Relaxed structures: Fr2Na3Cl5

In Fr2Na3Cl5, every Na atom was replaced by Li, K or Ag. Each began in the structure of Fr2Na3Cl5, and the atoms and the lattice relaxed within its symmetry.

Fr2Na3Cl5 (C2/m), relaxed in HSE06:
{"group": "C2/m", "cell": {"a": 15.486, "b": 4.523, "c": 11.024, "beta": 124.62}, "sites": [["Cl", "2d", 0, 0.5, 0.5], ["Cl", "4i", 0.0705, 0.5, 0.907], ["Cl", "4i", 0.1867, 0, 0.3219], ["Fr", "4i", 0.176, 0, 0.7697], ["Na", "2a", 0, 0, 0], ["Na", "4i", 0.1157, 0.5, 0.3781]]}

Fr2Li3Cl5 (C2/m), relaxed in PBEsol:
{"group": "C2/m", "cell": {"a": 15.04, "b": 4.131, "c": 9.426, "beta": 114.09}, "sites": [["Cl", "2d", 0, 0.5, 0.5], ["Cl", "4i", 0.0946, 0.5, 0.9377], ["Cl", "4i", 0.1224, 0, 0.2909], ["Fr", "4i", 0.1895, 0, 0.7262], ["Li", "2a", 0, 0, 0], ["Li", "4i", 0.0446, 0.5, 0.2901]]}

Fr2Li3Cl5 (C2/m), relaxed in r2SCAN:
{"group": "C2/m", "cell": {"a": 15.321, "b": 4.161, "c": 9.558, "beta": 114.12}, "sites": [["Cl", "2d", 0, 0.5, 0.5], ["Cl", "4i", 0.0935, 0.5, 0.9363], ["Cl", "4i", 0.1202, 0, 0.2909], ["Fr", "4i", 0.1909, 0, 0.726], ["Li", "2a", 0, 0, 0], ["Li", "4i", 0.0431, 0.5, 0.2909]]}

Fr2K3Cl5 (C2/m), relaxed in PBEsol:
{"group": "C2/m", "cell": {"a": 16.438, "b": 4.604, "c": 11.751, "beta": 125.98}, "sites": [["Cl", "2d", 0, 0.5, 0.5], ["Cl", "4i", 0.0865, 0.5, 0.9124], ["Cl", "4i", 0.1994, 0, 0.3097], ["Fr", "4i", 0.1719, 0, 0.7689], ["K", "2a", 0, 0, 0], ["K", "4i", 0.1153, 0.5, 0.3764]]}

Fr2K3Cl5 (C2/m), relaxed in r2SCAN:
{"group": "C2/m", "cell": {"a": 16.675, "b": 4.659, "c": 11.882, "beta": 125.98}, "sites": [["Cl", "2d", 0, 0.5, 0.5], ["Cl", "4i", 0.0847, 0.5, 0.9122], ["Cl", "4i", 0.1985, 0, 0.3102], ["Fr", "4i", 0.1723, 0, 0.7696], ["K", "2a", 0, 0, 0], ["K", "4i", 0.1155, 0.5, 0.3771]]}

Fr2Ag3Cl5 (C2/m), relaxed in PBEsol:
{"group": "C2/m", "cell": {"a": 15.499, "b": 4.259, "c": 9.304, "beta": 111.67}, "sites": [["Ag", "2a", 0, 0, 0], ["Ag", "4i", 0.0534, 0.5, 0.262], ["Cl", "2d", 0, 0.5, 0.5], ["Cl", "4i", 0.1045, 0.5, 0.9588], ["Cl", "4i", 0.1503, 0, 0.3158], ["Fr", "4i", 0.1759, 0, 0.7124]]}

Fr2Ag3Cl5 (C2/m), relaxed in r2SCAN:
{"group": "C2/m", "cell": {"a": 15.719, "b": 4.372, "c": 9.496, "beta": 112.34}, "sites": [["Ag", "2a", 0, 0, 0], ["Ag", "4i", 0.0547, 0.5, 0.2667], ["Cl", "2d", 0, 0.5, 0.5], ["Cl", "4i", 0.1039, 0.5, 0.9581], ["Cl", "4i", 0.1492, 0, 0.3144], ["Fr", "4i", 0.177, 0, 0.7152]]}

Fr2Ag3Cl5 (C2/m), held on the lattice of Fr2Na3Cl5, relaxed in HSE06:
{"group": "C2/m", "cell": {"a": 15.481, "b": 4.527, "c": 11.023, "beta": 124.58}, "sites": [["Ag", "2a", 0, 0, 0], ["Ag", "4i", 0.096, 0.5, 0.3547], ["Cl", "2d", 0, 0.5, 0.5], ["Cl", "4i", 0.0786, 0.5, 0.9206], ["Cl", "4i", 0.165, 0, 0.3164], ["Fr", "4i", 0.1795, 0, 0.7566]]}

Fr2Ag3Cl5 (C2/m), held on the lattice of Fr2Na3Cl5, relaxed in PBEsol:
{"group": "C2/m", "cell": {"a": 15.278, "b": 4.45, "c": 10.855, "beta": 124.73}, "sites": [["Ag", "2a", 0, 0, 0], ["Ag", "4i", 0.099, 0.5, 0.3627], ["Cl", "2d", 0, 0.5, 0.5], ["Cl", "4i", 0.0719, 0.5, 0.9184], ["Cl", "4i", 0.167, 0, 0.3254], ["Fr", "4i", 0.1833, 0, 0.7552]]}

Fr2Ag3Cl5 (C2/m), held on the lattice of Fr2Na3Cl5, relaxed in r2SCAN:
{"group": "C2/m", "cell": {"a": 15.446, "b": 4.489, "c": 10.925, "beta": 124.66}, "sites": [["Ag", "2a", 0, 0, 0], ["Ag", "4i", 0.1086, 0.5, 0.373], ["Cl", "2d", 0, 0.5, 0.5], ["Cl", "4i", 0.0687, 0.5, 0.912], ["Cl", "4i", 0.1761, 0, 0.326], ["Fr", "4i", 0.1796, 0, 0.7626]]}
